Relaxed structures from a DFT study of interstitial Si at the Si core of the basal 30° Shockley partial in SiC (P63mc)

They can include metastable forms and reference structures, such as a clean host or a free molecule. Learned potentials proposed many of the starting structures, and made any amorphous part.

The defect in the dipole's cell (C448Si449, charge +2), relaxed in r2SCAN:
897
Lattice="19.1785 -20.1684 -0.681 18.2296 20.1684 0.7312 0 0 12.3107" pbc="T T T"
Si 11.865 0.265 0.043
C 24.304 -2.789 0.106
Si 20.797 -2.194 0.122
C 15.389 -0.33 0.08
C 17.274 -17.957 0.198
Si 20.839 -17.332 0.201
C 20.894 -5.348 0.244
Si 19.096 -4.729 0.228
C 19.042 -2.832 0.154
Si 15.483 -2.219 0.189
C 15.553 -15.436 0.285
C 20.888 -15.441 0.254
Si 19.116 -14.808 0.263
C 19.141 -12.913 0.293
C 24.502 -12.925 0.321
Si 15.587 -12.287 0.323
Si 20.926 -12.29 0.296
C 15.592 -10.405 0.323
C 20.932 -10.397 0.307
Si 17.368 -9.772 0.303
Si 22.713 -9.764 0.331
C 17.36 -7.879 0.285
C 22.705 -7.858 0.326
Si 15.58 -7.261 0.297
Si 20.914 -7.245 0.288
C 15.559 -5.376 0.269
Si 13.778 -4.756 0.309
Si 24.467 -4.692 0.277
C 13.738 -2.863 0.273
Si 10.248 -2.318 0.336
C 13.805 -12.905 0.358
C 10.257 -10.392 0.42
C 26.289 -10.402 0.397
Si 12.037 -9.773 0.371
C 12.033 -7.894 0.353
Si 10.253 -7.284 0.414
Si 26.288 -7.205 0.419
C 10.249 -5.414 0.419
C 26.29 -5.255 0.408
Si 28.072 -9.772 0.465
C 28.069 -7.851 0.5
Si 8.48 -4.784 0.494
C 8.487 -2.907 0.536
C 31.684 -5.353 0.621
Si 29.908 -4.719 0.577
Si 8.667 0.247 0.593
C 3.224 -2.845 0.672
C 29.944 -2.808 0.664
Si 5.002 -2.221 0.654
Si 31.78 -2.198 0.718
C 5.076 -0.327 0.752
C 31.888 -0.301 0.849
Si 3.33 0.313 0.783
Si 35.433 0.322 0.847
Si 30.167 0.351 0.909
C 3.427 2.203 0.879
Si 7.051 2.787 0.942
C 8.847 2.115 0.991
C 30.207 2.241 1.021
Si 33.748 2.847 0.964
C 7.09 4.686 1.001
Si 5.304 5.338 0.97
Si 7.112 7.858 1.049
Si 28.5 2.984 1.111
C 28.488 4.824 1.146
Si 10.696 5.295 1.125
Si 32.022 5.377 1.063
C 10.69 7.211 1.131
Si 26.707 5.427 1.217
C 26.707 7.297 1.218
Si 12.473 7.849 1.21
Si 28.488 7.908 1.161
C 12.468 9.75 1.223
Si 24.927 10.402 1.22
C 24.93 12.281 1.219
Si 24.994 0.449 1.308
C 24.977 2.3 1.273
Si 23.19 2.895 1.341
C 12.495 4.683 1.258
C 17.861 4.728 1.349
C 23.173 4.767 1.301
Si 16.071 5.35 1.323
Si 21.391 5.385 1.327
C 16.051 7.246 1.284
C 21.381 7.27 1.3
Si 17.825 7.878 1.302
Si 23.151 7.903 1.273
C 17.82 9.766 1.293
C 23.15 9.778 1.259
Si 14.253 10.386 1.268
Si 19.598 10.401 1.291
C 14.26 12.289 1.292
C 19.607 12.293 1.301
Si 12.482 12.914 1.266
Si 17.833 12.914 1.313
Si 23.161 12.91 1.268
C 17.86 14.804 1.348
C 23.177 14.792 1.302
Si 21.415 15.432 1.341
C 14.336 2.189 1.416
C 19.699 2.219 1.408
Si 12.519 2.785 1.351
Si 17.906 2.841 1.414
Si 16.092 15.435 1.353
C 16.142 17.332 1.417
Si 17.935 17.963 1.428
Si 26.942 -1.418 1.538
C 23.334 -0.285 1.49
Si 19.79 0.327 1.516
C 18.009 19.859 1.504
C 18.051 -0.32 1.563
Si 14.444 0.299 1.594
C 19.934 -17.959 1.726
Si 18.173 -17.328 1.745
C 16.388 -2.846 1.728
C 21.733 -2.814 1.692
Si 18.139 -2.209 1.68
Si 23.495 -2.171 1.673
C 12.659 -0.352 1.69
C 18.217 -15.439 1.796
Si 16.45 -14.804 1.824
Si 21.794 -14.815 1.802
C 21.819 -12.915 1.833
Si 18.253 -12.29 1.836
C 18.259 -10.402 1.841
Si 20.037 -9.769 1.842
C 14.693 -7.882 1.845
C 20.029 -7.871 1.828
Si 18.244 -7.254 1.817
C 18.222 -5.365 1.778
C 23.583 -5.325 1.823
Si 16.435 -4.74 1.79
Si 21.776 -4.717 1.777
Si 12.824 -2.234 1.804
C 16.471 -12.913 1.853
Si 12.926 -12.274 1.907
Si 23.607 -12.296 1.857
C 12.927 -10.4 1.902
C 23.61 -10.394 1.877
Si 14.702 -9.771 1.865
Si 25.394 -9.765 1.926
C 25.39 -7.844 1.941
Si 12.912 -7.266 1.88
Si 23.596 -7.235 1.869
C 12.893 -5.381 1.864
Si 11.112 -4.758 1.941
C 11.065 -2.833 1.949
Si 9.365 -9.773 1.968
C 9.363 -7.9 1.958
Si 7.59 -7.274 2.018
C 7.599 -5.401 2.044
Si 27.251 -4.723 1.987
Si 28.989 -7.256 2.06
C 29.02 -5.36 2.092
Si 5.841 -4.749 2.106
Si 7.666 -2.259 2.118
Si 32.6 -4.731 2.185
C 5.878 -2.856 2.166
Si 2.355 -2.208 2.223
C 7.827 -0.367 2.196
C 27.49 -2.901 2.31
C 32.65 -2.828 2.26
Si 29.249 -2.229 2.311
Si 34.454 -2.204 2.285
C 2.424 -0.313 2.3
Si 0.675 0.32 2.324
Si 6.027 0.287 2.28
C 34.532 -0.308 2.377
Si 32.783 0.331 2.416
Si 27.707 0.579 2.446
C 6.126 2.175 2.449
Si 4.346 2.82 2.435
C 29.317 -0.291 2.484
C 32.85 2.217 2.499
C 4.395 4.714 2.493
Si 9.778 2.726 2.62
Si 31.107 2.865 2.564
C 9.79 4.646 2.629
C 31.126 4.748 2.608
Si 8 5.307 2.564
C 8.008 7.221 2.592
C 27.613 2.372 2.665
Si 29.375 5.421 2.679
C 29.376 7.292 2.692
Si 9.793 7.844 2.66
C 9.79 9.753 2.691
Si 25.834 2.932 2.791
C 25.826 4.79 2.776
Si 13.392 5.327 2.799
Si 24.048 5.405 2.826
C 13.375 7.229 2.764
C 18.72 7.256 2.846
C 24.043 7.283 2.808
Si 15.154 7.864 2.812
Si 20.491 7.888 2.839
Si 25.817 7.908 2.764
C 15.147 9.757 2.811
C 20.487 9.771 2.827
C 25.816 9.777 2.75
Si 11.578 10.379 2.757
Si 16.928 10.393 2.831
Si 22.262 10.405 2.804
C 11.586 12.284 2.791
C 16.938 12.289 2.848
C 22.27 12.291 2.809
Si 15.162 12.91 2.842
Si 20.499 12.916 2.84
C 26.109 -0.337 2.901
C 11.604 2.135 2.894
C 22.349 2.232 2.9
Si 15.231 2.825 2.943
Si 20.562 2.854 2.933
C 15.188 4.713 2.863
C 20.524 4.738 2.878
Si 18.738 5.364 2.881
C 15.19 14.804 2.878
C 20.522 14.801 2.875
Si 18.757 15.435 2.897
Si 22.427 0.343 3.016
C 17.032 2.207 2.963
C 18.802 17.329 2.956
C 15.397 -0.335 3.124
C 20.693 -0.31 3.072
Si 17.138 0.312 3.076
C 19.046 -2.833 3.232
Si 20.803 -2.198 3.205
C 17.274 -17.957 3.275
Si 20.84 -17.333 3.277
C 20.889 -15.442 3.331
Si 19.116 -14.809 3.34
C 15.56 -5.377 3.343
C 20.894 -5.353 3.321
Si 19.098 -4.73 3.306
C 13.739 -2.868 3.329
C 24.477 -2.817 3.273
Si 15.484 -2.222 3.253
Si 11.786 0.254 3.292
C 15.554 -15.435 3.362
C 13.806 -12.906 3.436
C 19.141 -12.913 3.37
C 24.499 -12.924 3.398
Si 15.587 -12.288 3.399
Si 20.926 -12.291 3.373
C 15.592 -10.405 3.398
C 20.932 -10.398 3.384
Si 12.037 -9.774 3.447
Si 17.368 -9.773 3.379
Si 22.713 -9.767 3.408
C 12.033 -7.894 3.43
C 17.36 -7.88 3.36
C 22.706 -7.861 3.403
Si 15.58 -7.262 3.374
Si 20.914 -7.248 3.365
Si 13.779 -4.758 3.381
Si 24.48 -4.732 3.371
C 10.257 -10.391 3.498
C 26.289 -10.406 3.475
Si 28.075 -9.782 3.544
Si 10.253 -7.286 3.482
Si 26.289 -7.243 3.501
C 10.248 -5.417 3.489
C 26.293 -5.329 3.489
C 28.075 -7.868 3.578
Si 8.476 -4.79 3.583
C 8.473 -2.918 3.646
Si 10.226 -2.317 3.596
Si 26.272 -2.343 3.585
C 31.701 -5.366 3.706
Si 29.936 -4.735 3.677
C 3.224 -2.844 3.744
Si 5.003 -2.221 3.723
C 30.058 -2.827 3.828
Si 31.833 -2.194 3.843
C 5.085 -0.326 3.796
Si 3.334 0.312 3.84
Si 8.592 0.262 3.842
Si 35.437 0.322 3.928
C 31.895 -0.297 3.958
Si 30.156 0.355 4.045
C 3.43 2.203 3.954
Si 7.036 2.802 4.027
Si 33.749 2.848 4.044
Si 5.3 5.342 4.048
C 8.812 2.139 4.088
C 30.212 2.238 4.107
C 7.082 4.695 4.08
Si 32.024 5.377 4.142
Si 7.111 7.855 4.127
C 10.215 -0.507 4.158
Si 28.488 2.931 4.222
C 28.484 4.795 4.224
Si 10.698 5.294 4.2
C 10.691 7.21 4.207
Si 28.487 7.909 4.239
C 25.008 2.22 4.338
C 12.501 4.688 4.33
Si 26.711 5.42 4.298
C 26.709 7.293 4.294
Si 12.474 7.846 4.289
C 12.47 9.746 4.305
C 23.15 9.777 4.336
Si 14.255 10.382 4.347
Si 24.927 10.403 4.297
C 24.931 12.282 4.295
Si 12.49 12.905 4.345
Si 23.161 12.911 4.343
Si 12.532 2.795 4.422
Si 23.218 2.861 4.414
C 17.86 4.725 4.427
C 23.185 4.746 4.377
Si 16.07 5.348 4.401
Si 21.4 5.374 4.404
C 16.051 7.244 4.362
C 21.385 7.263 4.378
Si 17.826 7.876 4.379
Si 23.152 7.901 4.351
C 17.82 9.764 4.371
Si 19.598 10.4 4.368
C 14.265 12.283 4.372
C 19.608 12.292 4.379
Si 17.834 12.913 4.392
C 17.862 14.803 4.427
C 23.177 14.792 4.374
Si 16.095 15.434 4.433
Si 21.415 15.432 4.416
C 23.359 -0.309 4.546
Si 25.095 0.327 4.473
C 14.352 2.191 4.487
C 19.696 2.216 4.486
Si 17.904 2.838 4.492
C 16.146 17.331 4.498
Si 17.937 17.963 4.507
C 18.033 -0.32 4.641
Si 19.781 0.323 4.593
C 18.011 19.858 4.584
C 12.842 -0.368 4.746
Si 14.528 0.298 4.654
C 19.937 -17.96 4.804
Si 18.174 -17.329 4.823
C 16.377 -2.843 4.805
C 21.731 -2.827 4.762
Si 18.132 -2.209 4.755
Si 23.492 -2.194 4.764
C 18.217 -15.44 4.874
Si 16.45 -14.804 4.903
Si 21.791 -14.812 4.881
C 16.47 -12.913 4.931
C 21.816 -12.914 4.911
Si 18.252 -12.29 4.913
Si 23.605 -12.298 4.936
C 18.258 -10.402 4.918
Si 14.707 -9.777 4.942
Si 20.037 -9.77 4.919
C 14.704 -7.895 4.922
C 20.028 -7.872 4.905
Si 18.242 -7.255 4.894
C 12.926 -5.42 4.941
C 18.219 -5.365 4.855
C 23.582 -5.345 4.907
Si 16.43 -4.739 4.867
Si 21.777 -4.727 4.854
Si 12.868 -2.261 4.877
Si 12.926 -12.273 4.984
C 12.928 -10.399 4.979
C 23.608 -10.399 4.956
Si 9.366 -9.769 5.046
Si 25.393 -9.773 5.007
C 9.366 -7.892 5.036
C 25.387 -7.861 5.023
Si 12.929 -7.286 4.957
Si 23.595 -7.245 4.951
Si 11.152 -4.838 5.015
C 11.165 -3.009 5.018
Si 7.589 -7.276 5.097
Si 28.978 -7.251 5.137
C 7.591 -5.406 5.124
Si 27.212 -4.721 5.056
C 27.243 -2.787 5.089
C 28.995 -5.341 5.17
Si 5.831 -4.755 5.184
C 5.845 -2.87 5.246
Si 7.603 -2.251 5.2
Si 32.61 -4.734 5.269
Si 2.363 -2.208 5.301
Si 29.078 -2.166 5.309
C 7.615 -0.358 5.297
C 32.687 -2.837 5.359
Si 34.471 -2.204 5.375
C 2.443 -0.313 5.376
Si 0.684 0.318 5.402
Si 5.93 0.303 5.372
C 29.183 -0.274 5.529
C 34.545 -0.307 5.458
Si 32.801 0.333 5.495
C 6.102 2.189 5.529
Si 4.335 2.831 5.515
C 32.855 2.22 5.58
Si 31.108 2.868 5.644
C 4.388 4.721 5.571
Si 8.002 5.308 5.642
Si 9.798 2.739 5.688
C 9.796 4.652 5.706
C 31.128 4.75 5.685
C 8.008 7.221 5.671
Si 9.794 7.842 5.739
C 27.595 2.363 5.755
C 25.82 4.789 5.847
Si 29.375 5.422 5.75
C 13.374 7.226 5.844
C 29.377 7.293 5.765
Si 25.816 7.91 5.838
C 9.79 9.749 5.772
C 25.816 9.78 5.826
Si 11.575 10.381 5.836
C 10.242 -0.516 5.897
Si 25.839 2.923 5.86
C 15.186 4.712 5.944
Si 13.389 5.324 5.88
Si 24.048 5.404 5.901
C 18.721 7.255 5.923
C 24.042 7.283 5.885
Si 15.153 7.862 5.891
Si 20.492 7.887 5.916
C 15.147 9.755 5.891
C 20.487 9.771 5.903
Si 16.929 10.391 5.909
Si 22.263 10.406 5.881
C 11.58 12.29 5.868
C 16.94 12.288 5.926
C 22.272 12.292 5.886
Si 15.165 12.908 5.921
Si 20.5 12.916 5.918
C 25.961 -0.303 6.003
C 11.635 2.154 5.953
C 17.027 2.207 6.043
C 22.356 2.227 5.972
Si 15.227 2.823 6.023
Si 20.567 2.851 6.006
C 20.526 4.736 5.954
Si 18.739 5.363 5.957
C 15.197 14.8 5.959
C 20.524 14.802 5.952
Si 18.759 15.436 5.975
C 18.807 17.331 6.036
C 20.696 -0.312 6.139
Si 22.438 0.337 6.08
Si 27.602 0.547 6.124
C 15.386 -0.33 6.233
Si 11.865 0.265 6.198
Si 17.13 0.313 6.171
C 19.043 -2.835 6.304
C 24.432 -2.807 6.346
Si 15.48 -2.219 6.341
Si 20.801 -2.201 6.275
C 17.275 -17.957 6.355
Si 20.839 -17.332 6.357
C 15.553 -15.435 6.442
C 20.888 -15.442 6.409
Si 19.116 -14.809 6.419
C 19.14 -12.914 6.448
C 17.36 -7.881 6.439
Si 20.913 -7.25 6.443
C 15.559 -5.377 6.423
C 20.892 -5.356 6.398
Si 19.096 -4.732 6.381
Si 24.471 -4.713 6.45
C 13.736 -2.864 6.426
Si 26.207 -2.149 6.445
C 13.805 -12.905 6.514
C 24.501 -12.927 6.476
Si 15.586 -12.288 6.478
Si 20.925 -12.292 6.451
C 15.591 -10.405 6.479
C 20.93 -10.399 6.462
Si 12.037 -9.774 6.526
Si 17.368 -9.773 6.458
Si 22.712 -9.769 6.488
C 12.033 -7.894 6.508
C 22.703 -7.865 6.484
Si 15.579 -7.262 6.452
Si 13.777 -4.756 6.463
Si 10.248 -2.318 6.491
C 10.258 -10.392 6.575
C 26.288 -10.408 6.555
Si 28.073 -9.78 6.622
Si 10.253 -7.284 6.569
Si 26.284 -7.236 6.577
C 10.249 -5.414 6.574
C 26.278 -5.323 6.56
Si 8.479 -4.784 6.65
C 28.069 -7.864 6.655
Si 29.915 -4.713 6.741
C 8.486 -2.907 6.691
Si 8.667 0.247 6.748
C 31.686 -5.356 6.779
C 3.224 -2.845 6.828
C 29.968 -2.811 6.826
Si 5.002 -2.221 6.809
Si 31.785 -2.196 6.887
C 5.076 -0.327 6.908
Si 3.33 0.313 6.939
C 31.891 -0.299 7.011
Si 35.438 0.322 7.008
C 3.427 2.203 7.035
Si 30.158 0.345 7.082
C 8.847 2.115 7.147
Si 7.051 2.787 7.097
Si 33.749 2.848 7.123
Si 5.304 5.336 7.125
C 30.203 2.24 7.179
C 7.09 4.685 7.157
Si 32.021 5.377 7.221
Si 7.112 7.854 7.206
Si 28.484 2.976 7.282
C 28.489 4.825 7.301
Si 10.696 5.294 7.281
C 10.69 7.21 7.287
Si 28.488 7.907 7.316
C 24.991 2.259 7.423
C 12.495 4.683 7.414
Si 26.71 5.431 7.367
C 16.051 7.246 7.439
C 26.708 7.301 7.368
Si 12.473 7.848 7.368
Si 23.151 7.903 7.426
C 12.467 9.75 7.383
C 17.82 9.765 7.449
C 23.15 9.778 7.413
Si 14.253 10.385 7.425
Si 19.598 10.401 7.445
Si 24.927 10.403 7.375
C 14.26 12.287 7.449
C 24.931 12.281 7.374
Si 12.482 12.913 7.422
Si 23.161 12.91 7.423
Si 25.051 0.367 7.53
Si 12.519 2.785 7.506
Si 23.21 2.877 7.491
C 17.86 4.728 7.503
C 23.178 4.757 7.454
Si 16.071 5.35 7.478
Si 21.396 5.38 7.482
C 21.382 7.267 7.456
Si 17.825 7.877 7.456
C 19.608 12.292 7.456
Si 17.835 12.913 7.47
C 17.863 14.803 7.506
C 23.178 14.792 7.457
Si 16.097 15.434 7.513
Si 21.416 15.432 7.497
C 23.325 -0.291 7.641
C 14.336 2.189 7.571
C 19.695 2.219 7.558
Si 17.905 2.841 7.566
C 16.154 17.331 7.584
Si 17.94 17.963 7.589
C 18.043 -0.322 7.711
Si 14.444 0.298 7.748
Si 19.78 0.325 7.661
C 18.013 19.859 7.662
C 21.713 -2.822 7.839
Si 18.129 -2.21 7.827
Si 23.473 -2.177 7.825
C 12.658 -0.352 7.845
C 19.935 -17.958 7.883
Si 18.174 -17.327 7.901
C 18.22 -5.367 7.931
Si 16.433 -4.741 7.943
Si 21.771 -4.722 7.93
C 16.382 -2.848 7.879
C 18.217 -15.439 7.952
Si 16.45 -14.804 7.98
Si 21.794 -14.816 7.958
C 16.471 -12.913 8.009
C 21.818 -12.916 7.988
Si 18.252 -12.29 7.991
Si 23.606 -12.297 8.013
C 18.258 -10.402 7.996
C 23.608 -10.398 8.033
Si 14.702 -9.772 8.02
Si 20.037 -9.771 7.997
C 14.694 -7.882 8
C 20.027 -7.873 7.983
Si 12.912 -7.266 8.035
Si 18.243 -7.255 7.971
Si 23.593 -7.239 8.028
C 12.893 -5.381 8.019
C 23.575 -5.337 7.984
C 27.214 -2.725 8.005
Si 12.823 -2.234 7.959
Si 12.924 -12.274 8.063
C 12.927 -10.4 8.057
Si 9.365 -9.772 8.123
Si 25.392 -9.769 8.085
C 9.363 -7.899 8.113
C 25.384 -7.854 8.101
Si 11.112 -4.758 8.096
Si 27.194 -4.669 8.097
C 11.065 -2.833 8.104
Si 7.591 -7.274 8.174
Si 28.97 -7.234 8.212
C 7.6 -5.401 8.199
C 28.979 -5.32 8.239
Si 5.841 -4.749 8.261
Si 32.595 -4.728 8.342
C 5.878 -2.856 8.322
Si 7.666 -2.259 8.273
Si 29.061 -2.161 8.345
C 32.646 -2.829 8.421
Si 2.357 -2.208 8.38
Si 34.45 -2.203 8.445
C 7.827 -0.367 8.352
Si 6.027 0.287 8.436
C 2.425 -0.313 8.456
C 34.531 -0.307 8.535
Si 0.677 0.32 8.482
Si 27.624 0.56 8.481
C 29.262 -0.289 8.619
Si 32.779 0.33 8.571
C 6.126 2.175 8.604
Si 4.346 2.82 8.591
C 4.395 4.714 8.649
C 32.849 2.218 8.656
Si 31.101 2.865 8.718
Si 8 5.307 8.721
C 8.008 7.221 8.749
C 27.607 2.375 8.843
Si 9.779 2.726 8.776
C 9.79 4.645 8.785
C 31.124 4.748 8.764
Si 29.371 5.418 8.836
C 29.374 7.292 8.849
Si 9.793 7.845 8.818
C 9.788 9.753 8.85
Si 25.842 2.959 8.922
C 25.826 4.815 8.918
C 13.375 7.23 8.921
Si 25.816 7.91 8.916
C 25.816 9.779 8.905
Si 11.572 10.387 8.913
C 11.572 12.298 8.945
C 11.605 2.135 9.049
C 22.336 2.243 9.046
C 15.187 4.714 9.018
C 20.518 4.743 9.032
Si 13.391 5.328 8.955
Si 18.735 5.366 9.034
Si 24.046 5.414 8.975
C 18.718 7.258 9.001
C 24.041 7.29 8.962
Si 15.153 7.865 8.968
Si 20.488 7.891 8.992
C 15.146 9.758 8.968
C 20.486 9.773 8.981
Si 16.928 10.394 8.986
Si 22.262 10.406 8.959
C 16.937 12.29 9.004
C 22.271 12.291 8.964
Si 15.16 12.911 8.998
Si 20.5 12.916 8.996
C 15.187 14.806 9.035
C 20.523 14.801 9.031
C 26.018 -0.227 9.078
Si 22.392 0.352 9.146
C 17.032 2.207 9.117
Si 15.231 2.825 9.098
Si 20.555 2.859 9.081
Si 18.759 15.435 9.054
C 18.806 17.329 9.116
C 20.665 -0.308 9.214
Si 17.136 0.312 9.229
Si 20.769 -2.196 9.34
C 15.396 -0.335 9.278
C 17.274 -17.957 9.431
Si 20.841 -17.332 9.433
C 19.023 -2.836 9.379
C 24.426 -2.778 9.403
Si 15.483 -2.223 9.407
Si 26.21 -2.099 9.391
Si 11.787 0.254 9.447
C 15.554 -15.435 9.518
C 20.889 -15.441 9.487
Si 19.117 -14.808 9.496
C 19.141 -12.913 9.526
Si 20.926 -12.291 9.528
C 20.931 -10.398 9.54
Si 17.368 -9.773 9.535
C 17.36 -7.88 9.516
Si 15.58 -7.262 9.53
Si 20.912 -7.249 9.52
C 15.56 -5.377 9.498
C 20.888 -5.355 9.474
Si 13.779 -4.758 9.536
Si 19.091 -4.731 9.459
Si 24.469 -4.695 9.518
C 13.738 -2.868 9.484
C 13.806 -12.905 9.592
C 24.5 -12.923 9.554
Si 15.587 -12.287 9.554
C 15.592 -10.405 9.554
C 26.288 -10.402 9.633
Si 12.037 -9.773 9.602
Si 22.712 -9.767 9.565
C 12.034 -7.893 9.585
C 22.702 -7.863 9.561
Si 10.253 -7.286 9.637
Si 26.283 -7.216 9.647
C 10.248 -5.417 9.644
C 26.276 -5.295 9.622
C 10.257 -10.389 9.654
Si 28.071 -9.772 9.698
C 28.066 -7.853 9.731
Si 8.477 -4.79 9.739
Si 29.9 -4.705 9.813
C 8.474 -2.918 9.802
Si 10.227 -2.317 9.752
C 31.676 -5.351 9.855
C 3.226 -2.844 9.9
C 29.936 -2.804 9.897
Si 5.004 -2.221 9.879
Si 31.761 -2.191 9.96
C 5.086 -0.326 9.951
Si 3.334 0.312 9.996
Si 8.593 0.262 9.997
C 31.866 -0.295 10.101
Si 35.435 0.322 10.082
C 3.43 2.203 10.11
Si 30.119 0.355 10.152
C 8.812 2.139 10.243
Si 7.037 2.802 10.183
Si 33.748 2.848 10.197
C 7.082 4.696 10.236
Si 5.3 5.342 10.204
C 10.216 -0.507 10.314
C 30.205 2.237 10.261
Si 32.023 5.377 10.296
Si 7.111 7.857 10.283
Si 28.479 2.926 10.363
C 28.48 4.795 10.39
Si 10.698 5.295 10.356
Si 26.71 5.427 10.447
C 10.691 7.211 10.363
C 26.709 7.299 10.449
Si 12.473 7.85 10.445
Si 28.487 7.912 10.395
Si 25.001 0.497 10.488
C 24.961 2.347 10.465
C 12.501 4.688 10.485
C 23.165 4.781 10.53
C 16.05 7.245 10.517
C 21.378 7.276 10.533
Si 17.824 7.878 10.534
Si 23.149 7.905 10.504
C 12.466 9.753 10.46
C 17.819 9.766 10.526
C 23.15 9.78 10.492
Si 14.251 10.387 10.502
Si 19.597 10.402 10.523
Si 24.927 10.404 10.452
C 14.256 12.29 10.526
C 19.607 12.293 10.534
C 24.931 12.282 10.451
Si 12.477 12.918 10.498
Si 17.833 12.914 10.547
Si 23.162 12.911 10.499
C 23.178 14.792 10.53
C 14.354 2.191 10.643
C 19.694 2.22 10.64
Si 12.533 2.795 10.578
Si 17.902 2.839 10.647
Si 23.188 2.912 10.556
C 17.858 4.727 10.582
Si 16.069 5.349 10.557
Si 21.387 5.392 10.558
C 17.86 14.804 10.583
Si 16.092 15.435 10.588
Si 21.416 15.432 10.572
C 23.303 -0.265 10.674
Si 19.773 0.326 10.745
C 16.143 17.332 10.654
Si 17.935 17.963 10.664
C 18.01 19.859 10.74
Si 23.399 -2.157 10.842
C 18.029 -0.319 10.797
Si 14.53 0.298 10.811
C 21.674 -2.819 10.894
Si 18.128 -2.208 10.911
C 12.844 -0.367 10.902
C 19.937 -17.96 10.96
Si 18.174 -17.328 10.978
C 18.217 -15.44 11.03
Si 21.791 -14.811 11.036
C 18.218 -5.363 11.012
Si 16.429 -4.738 11.024
Si 21.767 -4.719 11.003
C 16.375 -2.843 10.962
C 27.175 -2.708 11.013
Si 12.869 -2.261 11.033
Si 16.45 -14.804 11.057
C 16.47 -12.912 11.087
C 21.818 -12.912 11.066
Si 12.926 -12.272 11.14
Si 18.253 -12.289 11.069
Si 23.607 -12.295 11.091
C 12.928 -10.398 11.135
C 18.258 -10.401 11.074
C 23.611 -10.393 11.111
Si 14.707 -9.777 11.098
Si 20.037 -9.769 11.075
C 14.705 -7.895 11.078
C 20.027 -7.87 11.062
Si 12.929 -7.286 11.113
Si 18.242 -7.254 11.05
Si 23.593 -7.233 11.102
C 12.926 -5.42 11.097
C 23.577 -5.332 11.054
Si 9.366 -9.768 11.201
Si 25.395 -9.76 11.163
C 9.366 -7.891 11.192
C 25.389 -7.837 11.178
Si 11.152 -4.838 11.171
Si 27.176 -4.646 11.168
C 11.166 -3.009 11.174
Si 7.59 -7.276 11.253
Si 28.964 -7.226 11.289
C 7.592 -5.405 11.279
C 28.967 -5.306 11.316
Si 5.832 -4.755 11.34
Si 32.595 -4.73 11.414
C 5.846 -2.87 11.402
Si 7.603 -2.251 11.355
Si 29.018 -2.156 11.418
C 32.645 -2.831 11.487
Si 2.363 -2.208 11.456
Si 34.449 -2.203 11.517
C 7.615 -0.358 11.452
C 2.443 -0.313 11.532
Si 5.931 0.303 11.528
C 34.534 -0.307 11.608
Si 0.683 0.318 11.557
Si 32.788 0.332 11.634
C 29.164 -0.267 11.665
C 6.102 2.189 11.685
C 32.852 2.219 11.732
Si 4.336 2.832 11.671
C 4.389 4.722 11.727
Si 9.798 2.739 11.843
Si 31.108 2.868 11.788
C 31.126 4.75 11.84
Si 8.002 5.309 11.797
C 8.008 7.223 11.827
C 27.582 2.347 11.937
C 9.796 4.653 11.861
Si 29.375 5.425 11.903
C 29.376 7.295 11.922
Si 9.793 7.846 11.894
C 9.788 9.756 11.925
C 25.819 -0.085 11.99
Si 25.82 2.948 12.003
C 25.82 4.805 12.005
Si 13.389 5.324 12.036
C 13.374 7.228 11.998
C 24.041 7.29 12.041
Si 15.153 7.864 12.045
Si 25.816 7.911 11.995
C 15.146 9.758 12.045
C 25.817 9.781 11.983
Si 11.571 10.39 11.99
Si 22.263 10.407 12.037
C 11.569 12.304 12.023
C 22.272 12.293 12.042
Si 25.882 -1.943 12.061
C 10.243 -0.516 12.053
Si 27.559 0.511 12.15
C 11.636 2.154 12.109
C 22.35 2.247 12.127
C 15.186 4.713 12.099
C 20.52 4.743 12.11
Si 18.736 5.366 12.113
Si 24.042 5.415 12.054
C 18.718 7.258 12.078
Si 20.488 7.893 12.072
C 20.486 9.775 12.06
Si 16.928 10.394 12.064
C 16.936 12.29 12.081
Si 15.16 12.912 12.074
Si 20.5 12.917 12.073
C 15.186 14.805 12.111
C 20.523 14.803 12.108
Si 18.758 15.436 12.13
Si 22.419 0.357 12.218
C 17.03 2.207 12.2
Si 15.228 2.824 12.179
Si 20.559 2.859 12.162
C 18.806 17.331 12.19
C 20.69 -0.306 12.3
Si 17.133 0.314 12.33
